Relaxed structures: Pm-3m NdZn(110) on F-43m AlAs(110)

4 cells of NdZn(110) on 3 of AlAs(110), with [001] along [1-1-2]; the film is strained by −5.0% and −5.0% in the plane and +5.3% along its normal. The learned potential PET-MAD placed the film on the substrate, for up to three pairs of terminations. DFT then relaxed up to 6 Å on each side of the interface, with the rest of the substrate held and the rest of the film rigid, and the same atoms of each slab alone.

The interface (27 Al, 27 As, 20 Nd and 20 Zn atoms), relaxed in r2SCAN+rVV10:
94
Lattice="4.0073 5.6672 0 -8.0146 5.6672 0 0 0 44.8" pbc="T T F"
As -2.008 4.08 7.277
As 2 4.08 7.277
As -2.008 9.747 7.277
Al -4.011 5.238 7.956
Al -0.003 5.238 7.956
Al -4.011 10.905 7.956
Al -2.003 2.849 9.399
Al 2.004 2.848 9.399
Al -2.003 8.516 9.399
As -0.001 1.425 9.512
As -4.008 7.093 9.512
As -0.001 7.093 9.512
As -2.003 4.222 11.476
As 2.005 4.222 11.476
Al -4.006 5.652 11.515
Al 0.001 5.652 11.515
As -2.003 9.889 11.476
Al -4.006 11.32 11.515
As 0 1.417 13.498
Al -2.004 2.834 13.498
Al 2.004 2.834 13.498
As -4.007 7.084 13.498
As 0 7.084 13.498
Al -2.004 8.501 13.498
Al 0 0 15.502
As -6.011 4.25 15.502
As -2.004 4.25 15.502
As 2.004 4.25 15.502
Al -4.007 5.667 15.502
Al 0 5.667 15.502
As 0 1.417 17.505
Al -2.004 2.834 17.505
Al 2.004 2.834 17.505
As -4.007 7.084 17.505
As 0 7.084 17.505
Al -2.004 8.501 17.505
As -5.972 4.255 19.507
As -2.038 4.25 19.478
As 2.005 4.269 19.511
Al -3.991 5.707 19.535
Al -0.034 5.662 19.537
Al -3.982 11.306 19.468
As 0.027 1.513 21.342
Al -2.069 2.732 21.383
Al -5.911 8.498 21.495
As -0.082 7.007 21.634
As -3.926 7.074 21.573
Al -2.037 8.625 21.582
Al -0.127 0.387 23.454
As -2.026 3.887 23.478
As 2.217 4.164 23.534
As -6.047 4.579 23.512
Al 0.005 5.278 23.529
Al -3.788 5.8 23.734
Nd -0.377 8.143 24.746
Zn -1.212 1.718 25.744
Nd -6.245 7.806 25.724
Zn 1.082 5.423 25.886
Zn -3.227 7.331 25.958
Nd -3.849 10.294 26.074
Nd -1.819 4.854 26.187
Zn -4.805 5.087 26.266
Nd 1.701 6.628 28.488
Nd -1.753 8.902 28.464
Nd 0.251 3.344 28.557
Zn -7.257 6.039 28.718
Nd -4.331 6.626 28.746
Zn -1.191 6.049 28.846
Zn -4.858 9.534 28.819
Zn -2.882 3.858 28.855
Zn -1.041 2.141 31.387
Zn -5.049 4.974 31.387
Nd -2.043 4.974 31.387
Zn 0.962 4.974 31.387
Nd -6.05 7.808 31.387
Zn -3.045 7.808 31.387
Nd -0.039 7.808 31.387
Nd -4.047 10.642 31.387
Nd -0.032 3.549 34.015
Nd -4.039 6.383 34.015
Nd 1.972 6.383 34.015
Nd -2.035 9.216 34.015
Zn -3.032 3.557 34.761
Zn -7.039 6.39 34.761
Zn -1.028 6.39 34.761
Zn -5.035 9.224 34.761
Zn -1.02 2.134 36.597
Zn -5.027 4.968 36.597
Zn 0.984 4.968 36.597
Zn -3.024 7.802 36.597
Nd -2.025 4.964 37.333
Nd -6.033 7.798 37.333
Nd -0.022 7.798 37.333
Nd -4.029 10.631 37.333

The strained slab of Pm-3m NdZn(110) alone (20 Nd and 20 Zn atoms), relaxed in r2SCAN+rVV10:
40
Lattice="4.0073 5.6672 0 -8.0146 5.6672 0 0 0 25.6" pbc="T T F"
Nd -6.266 7.97 7.134
Nd -0.258 7.972 7.114
Nd -1.777 4.795 7.348
Nd -3.78 10.461 7.367
Zn -1.268 1.802 7.555
Zn -4.795 5.31 7.555
Zn 1.214 5.314 7.556
Zn -3.267 7.469 7.555
Zn -2.968 3.051 9.783
Zn -6.54 6.497 9.802
Zn -0.53 6.498 9.781
Zn -4.97 8.718 9.804
Nd 0.035 3.513 10.135
Nd -1.964 9.178 10.141
Nd -3.539 6.041 10.163
Nd 2.468 6.044 10.166
Zn -0.813 1.987 12.75
Zn -4.821 4.821 12.75
Nd -1.815 4.821 12.75
Zn 1.19 4.821 12.75
Nd -5.822 7.654 12.75
Zn -2.817 7.654 12.75
Nd 0.189 7.654 12.75
Nd -3.819 10.488 12.75
Nd 0.196 3.396 15.378
Nd -3.811 6.229 15.378
Nd 2.2 6.229 15.378
Nd -1.807 9.063 15.378
Zn -2.804 3.403 16.124
Zn -6.811 6.237 16.124
Zn -0.8 6.237 16.124
Zn -4.807 9.07 16.124
Zn -0.792 1.981 17.96
Zn -4.799 4.814 17.96
Zn 1.212 4.814 17.96
Zn -2.796 7.648 17.96
Nd -1.797 4.81 18.696
Nd -5.805 7.644 18.696
Nd 0.206 7.644 18.696
Nd -3.801 10.478 18.696
